Relaxed structures: P63/mmc Nb2GaC(0001) on Fm-3m GeTe(111)

7 cells of Nb2GaC(0001) on 4 of GeTe(111), with [41-50] along [01-1]; the film is strained by +1.7% and +1.7% in the plane and −1.6% along its normal. The learned potential PET-MAD placed the film on the substrate, for up to three pairs of terminations. DFT then relaxed up to 6 Å on each side of the interface, with the rest of the substrate held and the rest of the film rigid, and the same atoms of each slab alone.

The interface (14 C, 14 Ga, 28 Ge, 28 Nb and 28 Te atoms), relaxed in r2SCAN+rVV10:
112
Lattice="4.2036 7.2808 0 -8.4071 0 0 0 0 50.4" pbc="T T F"
Ge -2.088 6.057 7.069
Ge 2.116 6.057 7.069
Te -4.189 4.823 8.44
Te 0.015 4.823 8.44
Te -6.301 1.146 8.459
Te -2.098 1.146 8.459
Ge -4.196 0.042 9.994
Ge 0.008 0.042 9.994
Ge -2.097 3.708 10.511
Ge 2.106 3.708 10.511
Te -4.2 2.41 11.976
Te 0.004 2.41 11.976
Te -2.101 6.015 12.062
Te 2.103 6.015 12.062
Ge -6.305 1.214 13.743
Ge -2.102 1.214 13.743
Ge -4.204 4.854 13.743
Ge 0 4.854 13.743
Te -4.204 0 15.459
Te 0 0 15.459
Te -2.102 3.64 15.459
Te 2.102 3.64 15.459
Ge -4.204 2.427 17.175
Ge 0 2.427 17.175
Ge -2.102 6.067 17.175
Ge 2.102 6.067 17.175
Te -6.305 1.214 18.892
Te -2.102 1.214 18.892
Te -4.204 4.854 18.892
Te 0 4.854 18.892
Ge -4.204 0 20.608
Ge 0 0 20.608
Ge -2.102 3.64 20.608
Ge 2.102 3.64 20.608
Te -4.204 2.427 22.324
Te 0 2.427 22.324
Te -2.102 6.067 22.324
Te 2.102 6.067 22.324
Ge -6.305 1.214 24.04
Ge -2.102 1.214 24.04
Ge -4.204 4.854 24.04
Ge 0 4.854 24.04
Te -1.933 3.57 25.738
Te -0.036 7.217 25.696
Te -0.065 0.024 25.764
Te -6.31 3.602 25.905
Ge 1.966 6.159 27.156
Ge -0.039 2.362 27.335
Ge -4.496 2.761 27.876
Ge -3.141 4.965 27.859
Te -2.201 1.534 29.772
Te -5.99 0.103 29.967
Te 0.459 4.802 29.955
Ge -2.363 4.159 30.074
Te -4.872 6.048 30.07
Ge -5.44 2.937 30.183
Nb -1.209 0.501 32.204
Nb -6.609 1.56 32.238
Nb -3.612 2.578 32.184
Nb -0.634 3.563 32.217
Nb 2.345 4.644 32.17
Nb -3.038 5.763 32.158
Nb -0.034 6.721 32.156
C -1.204 5.355 33.334
C -7.829 0.176 33.408
C -4.834 1.189 33.358
C -1.829 2.24 33.414
C 1.175 3.272 33.407
C -4.213 4.308 33.353
C 1.778 6.397 33.362
Nb -3.034 0.838 34.56
Nb -0.037 1.875 34.6
Nb -5.424 2.93 34.575
Nb -2.419 3.988 34.552
Nb 0.588 5.017 34.569
Nb -4.825 6.036 34.565
Nb -1.805 7.082 34.569
Ga -1.222 0.499 36.712
Ga -6.626 1.539 36.712
Ga -3.624 2.579 36.712
Ga -0.621 3.619 36.712
Ga 2.381 4.659 36.712
Ga -3.023 5.699 36.712
Ga -0.021 6.739 36.712
Nb -3.027 0.841 38.846
Nb -0.025 1.881 38.846
Nb -5.429 2.921 38.846
Nb -2.427 3.962 38.846
Nb 0.576 5.002 38.846
Nb -4.829 6.042 38.846
Nb -1.826 7.082 38.846
C -7.831 0.146 40.045
C -4.829 1.187 40.045
C -1.826 2.227 40.045
C 1.177 3.267 40.045
C -4.228 4.307 40.045
C -1.225 5.347 40.045
C 1.777 6.387 40.045
Nb -1.225 0.496 41.249
Nb -6.63 1.536 41.249
Nb -3.627 2.576 41.249
Nb -0.625 3.616 41.249
Nb 2.378 4.656 41.249
Nb -3.027 5.696 41.249
Nb -0.024 6.736 41.249
Ga -3.022 0.847 43.329
Ga -0.019 1.887 43.329
Ga -5.424 2.927 43.329
Ga -2.421 3.967 43.329
Ga 0.581 5.008 43.329
Ga -4.823 6.048 43.329
Ga -1.821 7.088 43.329

The strained slab of P63/mmc Nb2GaC(0001) alone (14 C, 14 Ga and 28 Nb atoms), relaxed in r2SCAN+rVV10:
56
Lattice="4.2036 7.2808 0 -8.4071 0 0 0 0 25.6" pbc="T T F"
Nb -1.252 0.436 7.234
Nb -6.657 1.476 7.234
Nb -3.654 2.516 7.234
Nb -0.652 3.556 7.234
Nb 2.351 4.597 7.234
Nb -3.054 5.637 7.234
Nb -0.051 6.677 7.234
C -7.848 0.097 8.353
C -4.846 1.137 8.353
C -1.843 2.177 8.353
C 1.159 3.217 8.353
C -4.245 4.257 8.353
C -1.242 5.298 8.353
C 1.76 6.338 8.353
Nb -3.034 0.799 9.577
Nb -0.032 1.839 9.577
Nb -5.436 2.879 9.577
Nb -2.434 3.919 9.577
Nb 0.569 4.959 9.577
Nb -4.836 5.999 9.577
Nb -1.833 7.04 9.577
Ga -1.238 0.445 11.724
Ga -6.643 1.485 11.724
Ga -3.64 2.525 11.724
Ga -0.638 3.565 11.724
Ga 2.365 4.605 11.724
Ga -3.04 5.645 11.724
Ga -0.037 6.685 11.724
Nb -3.044 0.787 13.858
Nb -0.041 1.827 13.858
Nb -5.446 2.868 13.858
Nb -2.443 3.908 13.858
Nb 0.559 4.948 13.858
Nb -4.845 5.988 13.858
Nb -1.843 7.028 13.858
C -7.848 0.092 15.057
C -4.845 1.133 15.057
C -1.842 2.173 15.057
C 1.16 3.213 15.057
C -4.245 4.253 15.057
C -1.242 5.293 15.057
C 1.761 6.333 15.057
Nb -1.242 0.442 16.261
Nb -6.646 1.482 16.261
Nb -3.644 2.522 16.261
Nb -0.641 3.562 16.261
Nb 2.361 4.602 16.261
Nb -3.043 5.642 16.261
Nb -0.041 6.682 16.261
Ga -3.038 0.793 18.341
Ga -0.036 1.833 18.341
Ga -5.44 2.873 18.341
Ga -2.438 3.914 18.341
Ga 0.565 4.954 18.341
Ga -4.84 5.994 18.341
Ga -1.837 7.034 18.341
